Relaxed point defects in NbZrNi3Si (R3m)

Each is one defect in a periodic cell, named by the atoms that it adds and removes. Nearby atoms may have rearranged, and its site needn't be the most stable one. Unless it was free, the lattice is the bulk crystal's, which may come from another functional.

One Zr vacancy (Nb8Ni24Si8Zr7, net moment 13.4 μB), relaxed in r2SCAN:
47
Lattice="-4.9008 2.8295 7.7724 -4.9008 -2.8295 -7.7724 0 -5.6589 7.7724" pbc="T T T"
Si -4.901 -2.829 -7.743
Ni -4.901 -4.225 -5.83
Ni -6.109 -2.132 -5.83
Ni -3.692 -2.132 -5.83
Nb -4.901 -2.829 -3.07
Ni -4.901 -7.066 -1.931
Ni -8.57 -0.711 -1.931
Ni -1.231 -0.711 -1.931
Nb -4.901 -5.341 0.359
Nb -7.076 -1.574 0.359
Nb -2.726 -1.574 0.359
Ni -7.347 -5.649 1.942
Ni -2.454 -5.649 1.942
Ni -8.566 -3.539 1.942
Ni -6.116 -3.531 1.928
Ni -3.686 -3.531 1.928
Ni -1.236 -3.539 1.942
Ni -4.901 -1.426 1.928
Ni -6.119 0.699 1.942
Ni -3.682 0.699 1.942
Zr -4.901 -5.762 3.282
Zr -7.44 -1.363 3.282
Zr -2.361 -1.363 3.282
Si -4.901 -2.829 3.864
Nb -7.326 -4.23 4.376
Nb -2.476 -4.23 4.376
Nb -4.901 -0.029 4.376
Ni -6.116 -6.358 5.802
Ni -3.686 -6.358 5.802
Ni -4.901 -4.24 5.789
Ni -8.564 -2.117 5.802
Ni -6.123 -2.124 5.789
Ni -3.679 -2.124 5.789
Ni -1.237 -2.117 5.802
Ni -7.349 -0.013 5.802
Ni -2.452 -0.013 5.802
Zr -7.392 -4.268 7.322
Zr -2.409 -4.268 7.322
Zr -4.901 0.048 7.322
Si -4.901 -5.612 7.756
Si -7.31 -1.438 7.756
Si -2.491 -1.438 7.756
Nb -4.901 -2.829 8.195
Zr -4.901 -2.829 11.124
Si -7.332 -4.233 11.673
Si -2.47 -4.233 11.673
Si -4.901 -0.022 11.673

One Nb vacancy (Nb7Ni24Si8Zr8, net moment 12.5 μB), relaxed in r2SCAN:
47
Lattice="-4.9008 2.8295 7.7724 -4.9008 -2.8295 -7.7724 0 -5.6589 7.7724" pbc="T T T"
Si -4.901 -2.829 -7.741
Ni -4.901 -7.077 -1.898
Ni -8.579 -0.706 -1.898
Ni -1.223 -0.706 -1.898
Zr -4.901 -2.829 -0.849
Nb -4.901 -5.531 0.58
Nb -7.24 -1.479 0.58
Nb -2.561 -1.479 0.58
Ni -7.342 -5.655 1.938
Ni -2.46 -5.655 1.938
Ni -8.568 -3.531 1.938
Ni -6.112 -3.529 1.932
Ni -3.689 -3.529 1.932
Ni -1.233 -3.531 1.938
Ni -4.901 -1.431 1.932
Ni -6.127 0.697 1.938
Ni -3.674 0.697 1.938
Zr -4.901 -5.948 3.489
Zr -7.601 -1.27 3.489
Zr -2.2 -1.27 3.489
Si -4.901 -2.829 3.872
Nb -7.305 -4.218 4.283
Nb -2.496 -4.218 4.283
Nb -4.901 -0.053 4.283
Ni -4.901 -4.236 5.803
Ni -6.119 -2.126 5.803
Ni -3.683 -2.126 5.803
Ni -6.169 -6.339 5.861
Ni -3.632 -6.339 5.861
Ni -8.574 -2.173 5.861
Ni -1.227 -2.173 5.861
Ni -7.306 0.024 5.861
Ni -2.496 0.024 5.861
Zr -7.37 -4.255 7.237
Zr -2.431 -4.255 7.237
Zr -4.901 0.022 7.237
Si -4.901 -5.65 7.771
Si -7.344 -1.419 7.771
Si -2.458 -1.419 7.771
Nb -4.901 -2.829 8.264
Ni -8.577 -4.952 9.675
Ni -1.225 -4.952 9.675
Ni -4.901 1.415 9.675
Zr -4.901 -2.829 11.189
Si -7.267 -4.196 11.7
Si -2.534 -4.196 11.7
Si -4.901 -0.097 11.7

One Ni vacancy (Nb8Ni23Si8Zr8, net moment 18.2 μB), relaxed in r2SCAN:
47
Lattice="-4.9008 2.8295 7.7724 -4.9008 -2.8295 -7.7724 0 -5.6589 7.7724" pbc="T T T"
Si -4.905 -2.828 -7.761
Ni -4.899 -4.24 -5.831
Si -4.895 -5.662 -3.87
Si -7.343 -1.411 -3.86
Nb -4.913 -2.862 -3.408
Ni -6.121 -4.954 -1.937
Ni -3.679 -4.949 -1.94
Ni -7.344 -2.824 -1.941
Ni -2.481 -2.795 -1.94
Ni -6.106 -0.716 -1.928
Zr -4.894 -2.813 -0.534
Si -7.346 -4.247 0.016
Si -2.453 -4.241 0.012
Nb -4.904 -5.657 0.5
Nb -7.36 -1.418 0.493
Nb -2.43 -1.426 0.507
Ni -6.122 -7.779 1.944
Ni -3.683 -7.778 1.946
Ni -7.344 -5.661 1.943
Ni -2.456 -5.654 1.946
Ni -8.571 -3.54 1.943
Ni -6.121 -3.542 1.943
Ni -3.675 -3.541 1.944
Ni -1.228 -3.541 1.941
Ni -4.898 -1.413 1.946
Ni -3.676 0.704 1.946
Ni -6.124 0.706 1.952
Zr -4.898 -5.66 3.407
Zr -7.344 -1.419 3.373
Zr -2.454 -1.413 3.362
Si -4.899 -2.838 3.912
Si -7.333 1.404 3.916
Nb -7.351 -4.244 4.371
Nb -2.428 -4.217 4.365
Nb -4.898 -0.001 4.372
Ni -1.271 -6.357 5.833
Ni -4.883 -4.257 5.844
Ni -0.004 -4.242 5.832
Ni -6.123 -2.119 5.832
Ni -3.677 -2.131 5.831
Ni -3.676 2.118 5.832
Zr -2.461 -4.258 7.238
Zr -4.897 -0.002 7.244
Zr -7.352 -4.243 7.259
Si -4.925 -5.645 7.793
Nb -4.902 -2.82 8.265
Zr -4.893 -2.834 11.145

One Si vacancy (Nb8Ni24Si7Zr8, net moment 17.5 μB), relaxed in r2SCAN:
47
Lattice="-4.9008 2.8295 7.7724 -4.9008 -2.8295 -7.7724 0 -5.6589 7.7724" pbc="T T T"
Ni -4.901 -4.211 -5.843
Ni -6.098 -2.138 -5.843
Ni -3.704 -2.138 -5.843
Si -4.901 -5.656 -3.877
Si -7.348 -1.416 -3.877
Si -2.453 -1.416 -3.877
Nb -4.901 -2.829 -3.375
Ni -3.678 -4.965 -1.932
Ni -2.44 -2.82 -1.932
Ni -6.139 -0.703 -1.932
Ni -3.663 -0.703 -1.932
Zr -4.901 -2.829 -0.516
Nb -4.901 -5.6 0.5
Nb -7.3 -1.444 0.5
Nb -2.502 -1.444 0.5
Ni -7.344 -5.659 1.936
Ni -2.457 -5.659 1.936
Ni -8.573 -3.531 1.936
Ni -6.131 -3.54 1.948
Ni -3.671 -3.54 1.948
Ni -1.229 -3.531 1.936
Ni -4.901 -1.409 1.948
Ni -6.129 0.701 1.936
Ni -3.672 0.701 1.936
Zr -4.901 -5.663 3.362
Zr -7.355 -1.413 3.362
Zr -2.447 -1.413 3.362
Si -4.901 -2.829 3.905
Nb -7.335 -4.235 4.39
Nb -2.466 -4.235 4.39
Nb -4.901 -0.018 4.39
Ni -4.901 -4.242 5.841
Ni -6.124 -2.123 5.841
Ni -3.678 -2.123 5.841
Ni -1.223 -2.136 5.84
Ni -2.461 0.009 5.84
Zr -7.431 -4.29 7.283
Zr -2.37 -4.29 7.283
Zr -4.901 0.092 7.283
Si -4.901 -5.642 7.784
Si -7.337 -1.423 7.784
Si -2.465 -1.423 7.784
Nb -4.901 -2.829 8.207
Zr -4.901 -2.829 11.1
Ni -6.111 -3.528 13.582
Ni -3.69 -3.528 13.582
Ni -4.901 -1.432 13.582
